Relaxed structures from a DFT study of these cases:
- bulk tetragonal (P4mm) BaTiO3; stress-free
- bulk cubic perovskite SrRuO3; stress-free
- a shorted capacitor of tetragonal (P4mm) BaTiO3 (001) between SrO-ended SrRuO3(001) electrodes; 21 cation planes thick, ending in TiO2, cubic perovskite SrRuO3 strained to fit the film, abrupt single-domain model

They can include metastable forms, forms that only their symmetry keeps from distorting, and reference structures, such as a clean host or a free molecule. Many lattices were held, and may come from another functional. Learned potentials proposed many of the starting structures, and made any amorphous part.

A periodic stack of film and electrode (10 Ba, 42 O, 3 Ru, 4 Sr and 11 Ti atoms), relaxed in r2SCAN+rVV10 with its third lattice vector free:
70
Lattice="3.9652 0 0 0 3.9652 0 0 0 55.8383" pbc="T T T"
Ba 0 0 0.015
O 1.983 0 1.977
O 0 1.983 1.977
Ti 1.983 1.983 2.074
Ba 0 0 4.034
O 1.983 1.983 3.951
O 1.983 0 6.005
O 0 1.983 6.005
Ti 1.983 1.983 6.105
O 1.983 1.983 7.979
Ba 0 0 8.061
O 1.983 0 10.034
O 0 1.983 10.034
Ti 1.983 1.983 10.135
O 1.983 1.983 12.01
Ba 0 0 12.09
O 1.983 0 14.064
O 0 1.983 14.064
Ti 1.983 1.983 14.165
O 1.983 1.983 16.039
Ba 0 0 16.12
O 1.983 0 18.096
O 0 1.983 18.096
Ti 1.983 1.983 18.196
O 1.983 1.983 20.071
Ba 0 0 20.151
O 1.983 0 22.126
O 0 1.983 22.126
Ti 1.983 1.983 22.227
O 1.983 1.983 24.102
Ba 0 0 24.182
O 1.983 0 26.159
O 0 1.983 26.159
Ti 1.983 1.983 26.26
O 1.983 1.983 28.134
Ba 0 0 28.215
O 1.983 0 30.19
O 0 1.983 30.19
Ti 1.983 1.983 30.291
Ba 0 0 32.247
O 1.983 1.983 32.165
O 1.983 0 34.22
O 0 1.983 34.22
Ti 1.983 1.983 34.319
O 1.983 1.983 36.195
Ba 0 0 36.283
O 1.983 0 38.265
O 0 1.983 38.265
Ti 1.983 1.983 38.328
Sr 0 0 40.249
O 1.983 1.983 40.16
O 1.983 0 42.105
O 0 1.983 42.105
Ru 1.983 1.983 42.154
Sr 0 0 44.131
O 1.983 1.983 44.105
O 1.983 0 46.039
O 0 1.983 46.039
Ru 1.983 1.983 46.056
Sr 0 0 48.017
O 1.983 1.983 47.982
O 1.983 0 49.922
O 0 1.983 49.922
Ru 1.983 1.983 49.96
O 1.983 1.983 51.882
Sr 0 0 51.957
O 1.983 0 53.768
O 0 1.983 53.768
Ti 1.983 1.983 53.875
O 1.983 1.983 55.768
